Relaxed surfaces of SrPd2Pt3 (P6/mmm)

Miller indices refer to the conventional cell with roughly a = 5.4 Å, c = 4.4 Å. A slab's termination, or an adsorbate's site, needn't be the most stable one. Unless it was free, the lattice is the bulk crystal's, which may come from another functional.

A (10-10) slab (6 Pd, 9 Pt and 3 Sr atoms), relaxed in PBEsol with the first 6 atoms held:
18
Lattice="4.3615 0 0 0 5.3659 0 0 0 27.7919" pbc="T T F"
Pt 2.181 0 12.347
Sr 0 2.683 12.347
Pd 0 0 13.896
Pt 2.181 1.341 14.67
Pt 2.181 4.024 14.67
Pd 0 2.683 15.445
Pt 2.181 2.683 7.707
Sr 0 0 7.793
Pd 0 2.683 9.22
Pt 2.181 1.344 10.029
Pt 2.181 4.021 10.029
Pd 0 0 10.811
Sr 0 0 16.959
Pt 2.181 2.683 16.97
Pd 0 2.683 18.706
Pt 2.181 1.305 19.211
Pt 2.181 4.061 19.211
Pd 0 0 19.858

A (10-10) slab (12 Pd, 18 Pt and 6 Sr atoms), relaxed in PBEsol:
36
Lattice="6.9148 0 0 1.4129 6.7689 0 0 0 29.3409" pbc="T T F"
Pt 4.846 6.762 7.82
Sr 8.322 6.752 8.016
Pd 2.151 1.795 9.286
Pd 6.149 4.95 9.252
Pt 4.538 0.799 10.047
Pt 3.776 5.947 10.048
Pt 6.64 2.509 10.087
Pt 1.661 4.246 10.095
Pd 4.147 3.37 10.587
Pd 1.414 6.768 10.951
Sr 6.196 5.041 12.303
Sr 2.119 1.719 12.361
Pt 5.463 1.727 12.354
Pt 2.862 5.036 12.357
Pd 8.307 6.746 13.838
Pd 4.179 3.4 13.987
Pt 4.498 0.846 14.67
Pt 6.602 2.507 14.657
Pt 1.747 4.231 14.67
Pt 3.808 5.954 14.684
Pd 6.231 5.061 15.354
Pd 2.103 1.716 15.503
Sr 4.214 3.42 17.038
Pt 7.547 3.426 16.984
Pt 4.947 6.734 16.986
Sr 8.29 6.742 16.98
Pd 2.081 1.693 18.39
Pd 6.262 5.091 18.754
Pt 1.834 4.215 19.246
Pt 4.459 0.893 19.294
Pt 6.634 2.515 19.293
Pt 3.77 5.952 19.254
Pd 4.261 3.511 20.088
Pd 8.258 6.666 20.055
Sr 2.088 1.709 21.325
Pt 5.564 1.699 21.521

A (11-21) slab (20 Pd, 30 Pt and 10 Sr atoms), relaxed in PBEsol:
60
Lattice="6.9148 0 0 -1.338 13.7648 0 0 0 26.8259" pbc="T T F"
Pt -1.118 13.566 7.978
Sr 4.899 1.83 8.839
Pt 1.272 1.907 8.904
Pd -0.043 4.324 8.921
Pt 4.484 5.392 8.901
Pd 1.951 6.489 8.911
Sr 4.304 8.647 8.912
Pt 0.663 8.762 8.915
Pd -0.664 11.141 8.871
Pt 3.82 12.306 8.917
Pd 1.325 13.361 8.881
Pt 2.418 4.072 9.916
Pt 1.774 10.949 9.932
Pd 2.77 1.691 11.103
Pd 4.823 3.958 11.113
Pd 2.116 8.575 11.12
Pd 4.172 10.83 11.103
Pt 0.342 2.873 11.153
Sr 0.015 6.267 11.205
Pt 3.43 6.263 11.154
Pt -0.318 9.743 11.154
Pt 2.752 13.142 11.153
Sr -0.672 13.155 11.161
Pt 5.183 1.569 12.252
Pt 4.515 8.458 12.29
Pt 3.082 0.345 13.406
Pd 0.69 1.511 13.408
Sr 2.751 3.779 13.413
Pt 6.208 3.779 13.413
Pd 4.812 6.047 13.418
Pt 2.42 7.212 13.42
Pd 0.022 8.385 13.418
Sr 2.082 10.661 13.413
Pt 5.539 10.661 13.413
Pd 4.142 12.937 13.408
Pt -0.351 12.864 14.536
Pt 0.319 5.988 14.574
Sr 5.487 1.291 15.621
Pt 2.072 1.294 15.672
Pd 0.679 3.599 15.713
Pt 5.16 4.684 15.673
Pd 2.732 5.867 15.723
Pt 1.412 8.18 15.673
Sr 4.836 8.167 15.665
Pd -0.009 10.492 15.723
Pt 4.482 11.58 15.672
Pd 2.048 12.748 15.705
Pt 3.084 3.486 16.91
Pt 2.39 10.373 16.894
Pd 3.551 1.068 17.915
Pt 1.018 2.166 17.925
Pd 5.545 3.233 17.904
Pt 4.23 5.651 17.922
Pd 2.839 7.961 17.945
Pt 0.344 9.016 17.909
Pt 3.501 12.56 17.911
Sr -0.14 12.675 17.914
Sr 0.603 5.727 17.987
Pd 4.828 10.181 17.955
Pt 5.282 7.757 18.848

A (20-21) slab (24 Pd, 36 Pt and 12 Sr atoms), relaxed in PBEsol:
72
Lattice="10.2412 0 0 -2.8114 10.3569 0 0 0 27.7039" pbc="T T F"
Sr 0.076 0.021 7.946
Pd 3.638 3.757 8.504
Pd 2.26 8.966 8.486
Pt 6.93 0.521 8.821
Pt 1.155 2.998 8.756
Pt 6.182 3.012 8.83
Pt 5.442 5.708 8.828
Pt 4.833 8.228 8.819
Pt -0.279 8.359 8.763
Pd 8.744 2.442 9.092
Pd 7.381 7.493 9.082
Sr 3.831 1.033 9.791
Sr 2.355 6.206 9.756
Pd 7.514 4.82 10.236
Pd 6.01 9.971 10.455
Pt 0.425 1.508 10.792
Pt -0.228 4.107 10.759
Pt 4.875 4.117 10.846
Pt -0.936 6.696 10.758
Pt -1.687 9.269 10.79
Pt 3.443 9.259 10.83
Pd 2.314 3.397 11.119
Pd 0.887 8.591 11.144
Sr 7.438 2.054 11.805
Sr 6.047 7.166 11.791
Pd 2.318 0.623 12.468
Pd 0.896 5.81 12.514
Pt 4.168 2.517 12.84
Pt 8.556 5.102 12.766
Pt 2.061 10.295 12.844
Pt 7.175 10.288 12.832
Pt 3.445 5.109 12.852
Pt 2.748 7.691 12.857
Pd 6.018 4.419 13.184
Pd 4.626 9.589 13.154
Sr 0.91 3.024 13.843
Sr -0.509 8.205 13.861
Pd 6.016 1.64 14.55
Pd 4.625 6.81 14.52
Pt 7.895 3.538 14.847
Pt 3.467 0.941 14.872
Pt 8.581 0.934 14.859
Pt 2.087 6.127 14.938
Pt 7.197 6.12 14.852
Pt 6.474 8.712 14.864
Pd 0.895 0.249 15.236
Pd -0.495 5.419 15.19
Sr 4.596 4.063 15.912
Sr 3.204 9.175 15.899
Pd -0.485 2.638 16.56
Pd -1.913 7.832 16.584
Pt 2.088 1.96 16.914
Pt 7.199 1.97 16.874
Pt 1.337 4.533 16.946
Pt 0.629 7.122 16.945
Pt 5.768 7.112 16.858
Pt -0.024 9.721 16.911
Pd 4.632 1.258 17.248
Pd 3.128 6.409 17.468
Sr 8.287 5.023 17.948
Sr 6.811 10.196 17.913
Pd 3.261 3.736 18.622
Pd 1.898 8.787 18.611
Pt 6.524 0.352 18.883
Pt 0.68 2.87 18.941
Pt 5.809 3.001 18.885
Pt 5.2 5.521 18.876
Pt -0.754 8.231 18.948
Pt 4.461 8.217 18.874
Pd 8.383 2.263 19.218
Pd 7.004 7.472 19.2
Sr 3.137 0.851 19.758

A (11-20) slab (20 Pd, 30 Pt and 10 Sr atoms), relaxed in PBEsol with the first 16 atoms held:
60
Lattice="8.7229 0 0 4.3615 9.294 0 0 0 28.8147" pbc="T T F"
Pt 2.181 2.323 13.066
Pt 6.542 2.323 13.066
Pt 6.542 6.97 13.066
Pt 10.904 6.97 13.066
Pt 2.181 0 14.407
Pt 6.542 0 14.407
Pd 4.361 1.549 14.407
Pd 8.723 1.549 14.407
Sr 4.361 4.647 14.407
Sr 8.723 4.647 14.407
Pd 4.361 7.745 14.407
Pd 8.723 7.745 14.407
Pt 2.181 2.323 15.749
Pt 6.542 2.323 15.749
Pt 6.542 6.97 15.749
Pt 10.904 6.97 15.749
Pt 6.542 2.321 7.869
Pt 6.542 6.981 7.85
Sr 4.549 4.643 9.045
Sr 8.536 4.643 9.045
Pd 4.326 1.463 9.056
Pd 8.758 1.463 9.056
Pd 4.327 7.818 9.058
Pd 8.757 7.818 9.058
Pt 6.542 0.007 9.198
Pt 6.542 9.283 9.199
Pt 2.181 2.303 10.36
Pt 6.542 6.946 10.433
Pt 10.904 7.013 10.391
Pt 6.542 2.321 10.453
Pt 2.181 4.648 11.627
Pd 4.344 3.102 11.717
Pd 8.741 3.102 11.717
Pt 6.542 4.643 11.729
Pd 4.349 6.185 11.718
Pd 8.735 6.185 11.718
Sr 4.369 9.291 11.738
Sr 8.715 9.291 11.738
Pd 4.369 3.105 17.103
Pd 8.715 3.105 17.103
Pt 2.181 4.646 17.141
Pt 6.542 4.647 17.125
Pd 4.359 6.184 17.101
Pd 8.725 6.184 17.101
Sr 4.391 9.291 17.071
Sr 8.693 9.291 17.071
Pt 2.181 2.298 18.371
Pt 6.542 2.344 18.446
Pt 6.542 6.975 18.391
Pt 10.904 6.974 18.417
Pt 6.542 0.003 19.516
Pd 4.402 1.463 19.745
Pd 8.683 1.463 19.745
Pd 4.317 7.826 19.749
Pd 8.767 7.826 19.749
Pt 6.542 9.293 19.679
Sr 4.363 4.648 19.783
Sr 8.722 4.648 19.783
Pt 2.181 2.363 20.939
Pt 6.542 6.957 20.964

A (30-31) slab (32 Pd, 48 Pt and 16 Sr atoms), relaxed in PBEsol:
96
Lattice="10.7317 0 0 2.6829 13.8851 0 0 0 27.0773" pbc="T T F"
Pt 2.682 2.026 7.803
Pt 9.434 10.917 8.54
Pd 5.359 13.283 8.492
Sr 5.319 4.089 8.569
Sr 10.777 4.074 8.572
Pd 2.697 8.661 8.566
Pd 8.033 8.651 8.568
Pt 12.029 10.915 8.551
Pt 4.071 10.956 8.564
Pt 6.658 10.961 8.555
Pd 10.735 13.211 8.648
Pt 8.045 6.125 9.18
Pt 2.685 6.152 9.205
Pd 2.643 12.909 9.639
Pd 8.089 12.9 9.655
Pt 1.325 1.26 9.898
Pt 4.042 1.257 9.894
Pt 6.753 1.263 9.913
Pt 9.342 1.265 9.918
Pd 8.047 3.548 9.945
Pd 2.685 3.587 9.915
Sr 10.731 8.345 9.943
Sr 5.365 8.364 9.952
Pt 2.682 10.292 10.699
Pt 8.049 10.289 10.683
Pd 5.379 3.061 11.349
Sr 5.362 12.342 11.318
Pd 10.716 3.057 11.359
Pt 1.345 5.382 11.391
Pt 4.02 5.386 11.394
Pt 6.707 5.396 11.365
Pt 9.391 5.394 11.362
Pd 2.68 7.704 11.358
Pd 8.05 7.707 11.353
Sr 10.737 12.306 11.377
Pt 5.352 0.449 12.031
Pt 10.745 0.441 12.034
Sr 2.684 2.518 12.792
Sr 8.047 2.517 12.802
Pd 10.725 7.193 12.847
Pt 4.025 9.494 12.842
Pt 6.701 9.5 12.831
Pt 9.395 9.5 12.839
Pd 2.687 11.801 12.835
Pd 8.045 11.807 12.81
Pd 5.373 7.192 12.851
Pt 12.074 9.495 12.851
Pt 5.376 4.608 13.538
Pt 10.721 4.612 13.539
Pd 5.372 2.027 14.231
Pd 10.725 2.027 14.226
Pd 5.362 11.303 14.242
Pt 4.024 13.611 14.235
Pt 6.706 13.61 14.227
Pt 9.385 13.604 14.239
Pt 12.08 13.605 14.246
Sr 2.682 6.702 14.285
Sr 8.051 6.703 14.276
Pd 10.736 11.297 14.268
Pt 5.353 8.778 15.044
Pt 10.745 8.771 15.046
Pd 2.686 1.515 15.72
Pd 8.047 1.512 15.724
Pt 1.346 3.833 15.683
Pt 4.021 3.837 15.686
Pt 6.706 3.826 15.716
Pt 9.391 3.824 15.712
Pd 5.381 6.163 15.718
Pd 10.719 6.158 15.728
Sr 8.044 10.799 15.7
Sr 2.687 10.763 15.759
Pt 5.367 12.813 16.379
Pt 10.732 12.815 16.394
Sr 5.367 0.874 17.134
Sr 10.732 0.855 17.125
Pd 8.051 5.671 17.132
Pd 2.681 5.632 17.162
Pt 4.041 7.96 17.179
Pt 6.756 7.955 17.16
Pt 9.345 7.956 17.165
Pt 12.056 7.963 17.183
Pd 5.406 10.196 17.438
Pd 10.691 10.204 17.423
Pt 2.681 3.067 17.873
Pt 8.052 3.094 17.898
Pd 8.046 9.894 18.429
Pd 2.668 0.559 18.512
Pd 8.065 0.568 18.509
Sr 5.32 5.145 18.505
Sr 10.778 5.13 18.508
Pt 3.978 12.148 18.513
Pt 12.122 12.143 18.522
Pt 6.751 12.19 18.526
Pt 9.346 12.188 18.537
Pd 2.69 9.821 18.585
Pt 2.684 7.193 19.274

A (10-11) slab (10 Pd, 15 Pt and 5 Sr atoms), relaxed in PBEsol with the first 13 atoms held:
30
Lattice="5.3659 0 0 2.6829 6.3731 0 0 0 30.2408" pbc="T T F"
Pd 5.366 0.726 11.94
Pt 1.341 2.783 13
Pt 4.024 2.783 13
Sr 5.366 5.97 13
Pd 2.683 4.84 14.06
Pt 5.366 1.089 14.59
Pd 5.366 3.711 15.12
Sr 2.683 2.581 16.18
Pt 4.024 5.768 16.18
Pt 6.707 5.768 16.18
Pd 5.366 1.452 17.241
Pt 5.366 4.074 17.771
Pd 2.683 0.322 18.301
Pd 5.366 5.238 7.821
Pt 2.683 1.494 8.334
Pd 2.683 4.081 8.707
Sr 5.366 2.951 9.797
Pt 4.013 6.15 9.853
Pt 6.719 6.15 9.853
Pd 2.683 1.853 10.913
Pt 2.683 4.455 11.39
Sr 2.683 5.554 19.326
Pt 1.338 2.375 19.373
Pt 4.028 2.375 19.373
Pd 5.366 4.433 20.422
Pt 2.683 0.738 20.98
Pd 2.683 3.407 21.451
Sr 5.366 1.983 22.356
Pt 3.995 5.45 22.445
Pt 6.737 5.45 22.445

A (21-31) slab (14 Pd, 21 Pt and 7 Sr atoms), relaxed in PBEsol with the first 14 atoms held:
42
Lattice="6.9148 0 0 3.42 9.6533 0 0 0 26.2616" pbc="T T F"
Pd 6.171 9.637 11.502
Pt 3.754 8.523 11.773
Pd 8.253 7.408 12.045
Pt 5.167 0.353 12.588
Sr 3.42 5.179 12.588
Pt 6.877 5.179 12.588
Pd 5.502 2.95 13.131
Pt 3.085 1.836 13.402
Pd 0.669 0.721 13.674
Pt 7.918 3.319 14.217
Sr 6.171 8.146 14.217
Pt 9.628 8.146 14.217
Pd 8.253 5.917 14.76
Pt 5.836 4.802 15.032
Pt 8.832 5.927 7.782
Sr 5.513 5.958 7.861
Pt 7.149 1.08 7.973
Pd 7.582 3.625 8.265
Pt 5.165 2.52 8.609
Pd 2.68 1.502 8.792
Pt 3.101 4.077 9.301
Sr 8.322 8.964 9.292
Pt 4.754 8.924 9.353
Pd 3.4 6.682 9.863
Pt 7.912 5.519 10.186
Pd 5.489 4.446 10.426
Pt 5.842 7.048 10.926
Pt 4.09 2.219 10.983
Sr 7.59 2.236 10.984
Pd 3.4 3.697 15.318
Sr 5.515 1.453 15.737
Pt 2.065 1.455 15.796
Pt 3.717 6.278 15.884
Pd 4.085 8.797 16.54
Pt 8.531 7.825 16.598
Pd 6.129 6.721 16.907
Sr 8.117 4.304 17.429
Pt 4.814 4.409 17.428
Pt 6.567 9.285 17.373
Pd 3.601 2.175 17.949
Pt 1.11 1.142 18.191
Pd 5.59 0.189 18.279

A (0001) slab (8 Pd, 12 Pt and 4 Sr atoms), relaxed in PBEsol with the first 12 atoms held:
24
Lattice="5.3659 0 0 -2.6829 4.647 0 0 0 30.6651" pbc="T T F"
Sr 0 0 12.061
Pd 2.683 1.549 12.061
Pd 0 3.098 12.061
Pt 2.683 0 14.242
Pt -1.341 2.323 14.242
Pt 1.341 2.323 14.242
Sr 0 0 16.423
Pd 2.683 1.549 16.423
Pd 0 3.098 16.423
Pt 2.683 0 18.604
Pt -1.341 2.323 18.604
Pt 1.341 2.323 18.604
Pd 2.683 1.549 7.661
Pd 0 3.098 7.661
Sr 0 0 7.989
Pt 2.683 0 9.875
Pt -1.341 2.323 9.875
Pt 1.341 2.323 9.875
Pd 2.683 1.549 20.749
Pd 0 3.098 20.749
Sr 0 0 21.007
Pt 2.683 0 22.908
Pt -1.341 2.323 22.908
Pt 1.341 2.323 22.908

A (21-30) slab (24 Pd, 36 Pt and 12 Sr atoms), relaxed in PBEsol:
72
Lattice="8.7229 0 0 0 14.1968 0 0 0 25.9384" pbc="T T F"
Pt 2.196 12.185 7.921
Sr 8.71 5.048 7.984
Pd 8.715 1.931 8.464
Pd 4.374 1.991 8.535
Pt 2.19 0.536 8.732
Pt 2.153 7.717 8.667
Pt 6.568 7.705 8.666
Pt 6.537 0.561 8.842
Pd 4.397 13.312 8.92
Pd 8.688 13.298 8.882
Sr 4.28 10.116 9.437
Sr 0.077 10.163 9.356
Pt 2.143 2.983 9.54
Pt 6.581 3.025 9.535
Pd 4.36 6.982 9.91
Pd -0.001 7.149 10.077
Pt 2.152 5.576 10.322
Pt 6.567 5.578 10.334
Pt 6.543 12.653 10.321
Pd 4.356 4.092 10.43
Pt 2.182 12.695 10.427
Pd 0.004 4.034 10.739
Pt 2.224 8.09 11.243
Pt 6.498 8.079 11.24
Sr 0.018 0.994 11.277
Sr 4.344 1.052 11.309
Pd 8.713 12.145 11.775
Pd 4.374 12.166 11.78
Pt 6.535 10.628 12.046
Pt 2.239 3.596 12.122
Pt 6.483 3.597 12.12
Pt 2.186 10.641 12.11
Pd 8.721 9.123 12.277
Pd 4.363 9.124 12.416
Sr 4.36 6.061 12.909
Pt 6.543 13.174 12.949
Sr 8.721 6.108 13.029
Pt 2.182 13.191 12.99
Pd 0.002 3.044 13.522
Pd 4.36 3.046 13.662
Pt 6.547 1.528 13.828
Pt 2.122 8.572 13.819
Pt 6.6 8.573 13.816
Pt 2.174 1.541 13.892
Pd 0.012 0.002 14.158
Pd 4.351 0.023 14.163
Sr 8.705 11.117 14.63
Pt 2.136 4.09 14.699
Pt 6.585 4.079 14.695
Sr 4.38 11.174 14.662
Pd 4.365 8.135 15.199
Pd 8.718 8.076 15.508
Pt 6.544 13.67 15.511
Pt 2.205 6.591 15.604
Pt 6.513 6.593 15.617
Pt 2.182 13.712 15.618
Pd 4.361 5.02 15.861
Pd 8.721 5.187 16.029
Pt 2.22 9.144 16.404
Pt 6.505 9.185 16.398
Sr 8.641 2.052 16.501
Sr 4.438 2.006 16.582
Pd 0.036 13.053 17.018
Pt 2.175 11.608 17.096
Pd 4.327 13.068 17.056
Pt 6.552 11.632 17.206
Pt 2.207 4.464 17.272
Pt 6.514 4.452 17.272
Pd 0.013 10.177 17.403
Pd 4.353 10.238 17.474
Sr 4.349 7.121 17.954
Pt 6.558 14.18 18.018
